Relaxed structures from a DFT study of cyclo[C(CHC)CCCHCH] adsorbed on Al-terminated RuAl(100)

They can include metastable forms and reference structures, such as a clean host or a free molecule. Learned potentials proposed many of the starting structures, and made any amorphous part.

A slab (Al48C7H3Ru36), relaxed in rev-vdW-DF2 with the first 48 atoms held:
94
Lattice="10.7907 0 0 -4.1503 9.9606 0 0 0 27.5" pbc="T T F"
Al 0 0 6
Al 4.15 0.83 6
Al 8.3 1.66 6
Al 1.66 2.49 6
Al 5.81 3.32 6
Al -0.83 4.15 6
Al 3.32 4.98 6
Al 7.471 5.81 6
Al 0.83 6.64 6
Al 4.98 7.471 6
Al -1.66 8.3 6
Al 2.49 9.131 6
Ru 2.075 0.415 7.496
Ru 6.225 1.245 7.496
Ru -0.415 2.075 7.496
Ru 3.735 2.905 7.496
Ru 7.886 3.735 7.496
Ru 1.245 4.565 7.496
Ru 5.395 5.395 7.496
Ru -1.245 6.225 7.496
Ru 2.905 7.056 7.496
Ru 7.055 7.886 7.496
Ru 0.415 8.716 7.496
Ru 4.565 9.546 7.496
Al 0 0 8.993
Al 4.15 0.83 8.993
Al 8.3 1.66 8.993
Al 1.66 2.49 8.993
Al 5.81 3.32 8.993
Al -0.83 4.15 8.993
Al 3.32 4.98 8.993
Al 7.471 5.81 8.993
Al 0.83 6.64 8.993
Al 4.98 7.471 8.993
Al -1.66 8.3 8.993
Al 2.49 9.131 8.993
Ru 2.075 0.415 10.489
Ru 6.225 1.245 10.489
Ru -0.415 2.075 10.489
Ru 3.735 2.905 10.489
Ru 7.886 3.735 10.489
Ru 1.245 4.565 10.489
Ru 5.395 5.395 10.489
Ru -1.245 6.225 10.489
Ru 2.905 7.056 10.489
Ru 7.055 7.886 10.489
Ru 0.415 8.716 10.489
Ru 4.565 9.546 10.489
Al 0.003 0.02 11.952
Al 4.149 0.821 11.962
Al 8.306 1.674 11.968
Al 1.665 2.489 11.99
Al 5.822 3.332 11.965
Al -0.835 4.158 11.987
Al 3.319 4.989 11.995
Al 7.473 5.803 11.986
Al 0.826 6.626 11.982
Al 4.957 7.453 11.961
Al -1.65 8.299 11.976
Al 2.486 9.121 11.966
Ru 7.032 7.904 13.432
Ru 6.238 1.242 13.509
Ru -0.383 2.075 13.499
Ru 3.76 2.904 13.47
Ru 7.87 3.761 13.536
Ru -1.244 6.23 13.537
Ru 2.903 7.034 13.544
Ru 0.403 8.713 13.515
Ru 4.558 9.549 13.505
Ru 2.081 0.41 13.552
Ru 1.233 4.549 13.552
Ru 5.415 5.404 13.582
Al 10.782 0.002 14.774
Al 4.169 0.83 14.778
Al 8.33 1.678 14.769
Al 5.803 3.304 14.796
Al 0.84 6.692 14.828
Al 4.986 7.491 14.786
Al 2.476 9.115 14.778
Al 1.74 2.425 14.936
Al -0.931 4.083 14.865
Al 3.345 4.964 14.876
Al 7.47 5.903 14.928
Al -1.718 8.308 14.851
C -1.635 6.497 15.828
C 0.532 4.59 16.032
C 1.746 3.877 16.293
C 0.531 5.827 16.829
C -0.754 6.507 16.906
C 2.528 4.723 17.18
C 1.764 5.852 17.548
H 3.487 4.456 17.632
H -1.041 6.978 17.858
H 2.077 6.621 18.256

A slab (Al48C7H3Ru36), relaxed in rev-vdW-DF2 with the first 48 atoms held:
94
Lattice="10.7907 0 0 -4.1503 9.9606 0 0 0 27.5" pbc="T T F"
Al 0 0 6
Al 4.15 0.83 6
Al 8.3 1.66 6
Al 1.66 2.49 6
Al 5.81 3.32 6
Al -0.83 4.15 6
Al 3.32 4.98 6
Al 7.471 5.81 6
Al 0.83 6.64 6
Al 4.98 7.471 6
Al -1.66 8.3 6
Al 2.49 9.131 6
Ru 2.075 0.415 7.496
Ru 6.225 1.245 7.496
Ru -0.415 2.075 7.496
Ru 3.735 2.905 7.496
Ru 7.886 3.735 7.496
Ru 1.245 4.565 7.496
Ru 5.395 5.395 7.496
Ru -1.245 6.225 7.496
Ru 2.905 7.056 7.496
Ru 7.055 7.886 7.496
Ru 0.415 8.716 7.496
Ru 4.565 9.546 7.496
Al 0 0 8.993
Al 4.15 0.83 8.993
Al 8.3 1.66 8.993
Al 1.66 2.49 8.993
Al 5.81 3.32 8.993
Al -0.83 4.15 8.993
Al 3.32 4.98 8.993
Al 7.471 5.81 8.993
Al 0.83 6.64 8.993
Al 4.98 7.471 8.993
Al -1.66 8.3 8.993
Al 2.49 9.131 8.993
Ru 2.075 0.415 10.489
Ru 6.225 1.245 10.489
Ru -0.415 2.075 10.489
Ru 3.735 2.905 10.489
Ru 7.886 3.735 10.489
Ru 1.245 4.565 10.489
Ru 5.395 5.395 10.489
Ru -1.245 6.225 10.489
Ru 2.905 7.056 10.489
Ru 7.055 7.886 10.489
Ru 0.415 8.716 10.489
Ru 4.565 9.546 10.489
Al 8.277 1.683 11.948
Al 4.15 0.826 11.964
Al 1.658 2.495 11.983
Al 5.811 3.324 11.979
Al -0.82 4.164 11.983
Al 3.323 4.987 11.99
Al 7.477 5.812 11.972
Al 0.839 6.633 11.985
Al 4.978 7.457 11.977
Al -1.668 8.296 11.982
Al 2.478 9.121 11.97
Al -4.122 9.946 11.951
Ru 4.573 9.56 13.414
Ru 2.066 0.417 13.536
Ru 6.23 1.236 13.539
Ru -0.429 2.072 13.453
Ru 3.709 2.884 13.5
Ru 7.892 3.734 13.542
Ru 5.408 5.424 13.532
Ru -1.24 6.207 13.541
Ru 2.905 7.059 13.536
Ru 0.425 8.728 13.523
Ru 1.265 4.559 13.559
Ru 7.03 7.882 13.566
Al 10.753 0.017 14.765
Al 4.144 0.835 14.796
Al 8.326 1.637 14.766
Al 5.785 3.325 14.766
Al 7.478 5.807 14.809
Al 0.8 6.689 14.823
Al -1.65 8.295 14.777
Al 1.607 2.398 14.936
Al -0.842 4.121 14.873
Al 3.442 4.957 14.857
Al 4.949 7.557 14.927
Al 2.545 9.157 14.852
C 3.176 7.453 15.832
C 1.894 4.862 16.021
C 1.049 3.739 16.292
C 1.42 6.008 16.817
C 2.354 7.122 16.904
C 0.005 4.222 17.182
C 0.278 5.559 17.544
H -0.775 3.607 17.64
H 2.443 7.656 17.862
H -0.3 6.15 18.256

A slab (Al48C7H3Ru36), relaxed in rev-vdW-DF2 with the first 48 atoms held:
94
Lattice="10.7907 0 0 -4.1503 9.9606 0 0 0 27.5" pbc="T T F"
Al 0 0 6
Al 4.15 0.83 6
Al 8.3 1.66 6
Al 1.66 2.49 6
Al 5.81 3.32 6
Al -0.83 4.15 6
Al 3.32 4.98 6
Al 7.471 5.81 6
Al 0.83 6.64 6
Al 4.98 7.471 6
Al -1.66 8.3 6
Al 2.49 9.131 6
Ru 2.075 0.415 7.496
Ru 6.225 1.245 7.496
Ru -0.415 2.075 7.496
Ru 3.735 2.905 7.496
Ru 7.886 3.735 7.496
Ru 1.245 4.565 7.496
Ru 5.395 5.395 7.496
Ru -1.245 6.225 7.496
Ru 2.905 7.056 7.496
Ru 7.055 7.886 7.496
Ru 0.415 8.716 7.496
Ru 4.565 9.546 7.496
Al 0 0 8.993
Al 4.15 0.83 8.993
Al 8.3 1.66 8.993
Al 1.66 2.49 8.993
Al 5.81 3.32 8.993
Al -0.83 4.15 8.993
Al 3.32 4.98 8.993
Al 7.471 5.81 8.993
Al 0.83 6.64 8.993
Al 4.98 7.471 8.993
Al -1.66 8.3 8.993
Al 2.49 9.131 8.993
Ru 2.075 0.415 10.489
Ru 6.225 1.245 10.489
Ru -0.415 2.075 10.489
Ru 3.735 2.905 10.489
Ru 7.886 3.735 10.489
Ru 1.245 4.565 10.489
Ru 5.395 5.395 10.489
Ru -1.245 6.225 10.489
Ru 2.905 7.056 10.489
Ru 7.055 7.886 10.489
Ru 0.415 8.716 10.489
Ru 4.565 9.546 10.489
Al 7.511 5.782 11.945
Al 4.939 7.497 11.945
Al 0.002 0.019 11.973
Al 4.15 0.821 11.97
Al 8.302 1.667 11.976
Al 1.651 2.487 11.97
Al 5.806 3.302 11.981
Al -0.832 4.149 11.992
Al 3.306 4.97 11.981
Al 0.835 6.645 11.975
Al -1.643 8.309 11.972
Al 2.491 9.129 11.992
Ru 5.406 5.412 13.399
Ru 7.045 7.87 13.397
Ru 2.075 0.415 13.548
Ru 6.232 1.281 13.543
Ru -0.417 2.058 13.545
Ru 3.708 2.866 13.519
Ru 1.276 4.587 13.54
Ru 0.4 8.707 13.543
Ru 7.86 3.74 13.577
Ru -1.244 6.24 13.552
Ru 2.92 7.033 13.577
Ru 4.579 9.553 13.553
Al 4.203 0.802 14.809
Al 8.299 1.665 14.821
Al 1.616 2.53 14.808
Al -0.813 4.146 14.783
Al 7.44 5.845 14.758
Al 0.834 6.641 14.821
Al 5.024 7.457 14.758
Al 2.48 9.143 14.783
Al 5.765 3.431 14.928
Al 3.441 4.986 14.936
Al -1.742 8.268 14.878
Al 6.641 9.87 14.883
C 1.831 0.059 15.744
C 3.556 2.648 15.817
C 4.304 3.772 16.394
C 2.274 0.667 16.906
C 3.084 1.849 16.957
C 4.262 3.619 17.824
H 1.999 0.238 17.882
C 3.547 2.488 18.157
H 4.731 4.301 18.536
H 3.339 2.114 19.16

A slab (Al48C7H3Ru36), relaxed in rev-vdW-DF2 with the first 48 atoms held:
94
Lattice="10.7907 0 0 -4.1503 9.9606 0 0 0 27.5" pbc="T T F"
Al 0 0 6
Al 4.15 0.83 6
Al 8.3 1.66 6
Al 1.66 2.49 6
Al 5.81 3.32 6
Al -0.83 4.15 6
Al 3.32 4.98 6
Al 7.471 5.81 6
Al 0.83 6.64 6
Al 4.98 7.471 6
Al -1.66 8.3 6
Al 2.49 9.131 6
Ru 2.075 0.415 7.496
Ru 6.225 1.245 7.496
Ru -0.415 2.075 7.496
Ru 3.735 2.905 7.496
Ru 7.886 3.735 7.496
Ru 1.245 4.565 7.496
Ru 5.395 5.395 7.496
Ru -1.245 6.225 7.496
Ru 2.905 7.056 7.496
Ru 7.055 7.886 7.496
Ru 0.415 8.716 7.496
Ru 4.565 9.546 7.496
Al 0 0 8.993
Al 4.15 0.83 8.993
Al 8.3 1.66 8.993
Al 1.66 2.49 8.993
Al 5.81 3.32 8.993
Al -0.83 4.15 8.993
Al 3.32 4.98 8.993
Al 7.471 5.81 8.993
Al 0.83 6.64 8.993
Al 4.98 7.471 8.993
Al -1.66 8.3 8.993
Al 2.49 9.131 8.993
Ru 2.075 0.415 10.489
Ru 6.225 1.245 10.489
Ru -0.415 2.075 10.489
Ru 3.735 2.905 10.489
Ru 7.886 3.735 10.489
Ru 1.245 4.565 10.489
Ru 5.395 5.395 10.489
Ru -1.245 6.225 10.489
Ru 2.905 7.056 10.489
Ru 7.055 7.886 10.489
Ru 0.415 8.716 10.489
Ru 4.565 9.546 10.489
Al 2.5 9.127 11.945
Al 0.006 0.01 11.962
Al 4.149 0.843 11.979
Al 8.327 1.669 11.96
Al 1.658 2.529 12.011
Al 5.791 3.335 11.992
Al -0.814 4.146 11.98
Al 3.319 4.951 12
Al 7.449 5.797 11.965
Al 0.827 6.618 11.985
Al 4.986 7.454 11.963
Al -1.663 8.306 11.951
Ru 6.254 1.245 13.45
Ru 2.097 0.427 13.487
Ru 7.869 3.725 13.528
Ru -1.266 6.228 13.488
Ru 2.906 7.058 13.454
Ru 7.047 7.88 13.498
Ru 0.422 8.716 13.487
Ru 4.586 9.544 13.502
Ru -0.404 2.086 13.557
Ru 3.734 2.885 13.569
Ru 1.269 4.607 13.632
Ru 5.387 5.363 13.589
Al 2.506 9.125 14.74
Al 8.292 1.645 14.778
Al -0.859 4.173 14.794
Al 7.478 5.815 14.788
Al 4.96 7.466 14.774
Al -1.678 8.325 14.756
Al -4.113 9.955 14.777
Al 4.222 0.712 14.889
Al 1.611 2.431 14.922
Al 5.838 3.271 14.937
Al 3.36 5.034 14.905
Al 0.715 6.791 14.902
C 1.417 5.289 15.834
C 3.073 2.849 16.159
C 4.274 2.059 16.297
C 2.25 5.099 16.922
C 3.248 4.044 16.968
C 5.196 2.829 17.106
H 6.134 2.45 17.52
C 4.526 4 17.565
H 2.266 5.846 17.73
H 4.944 4.751 18.237
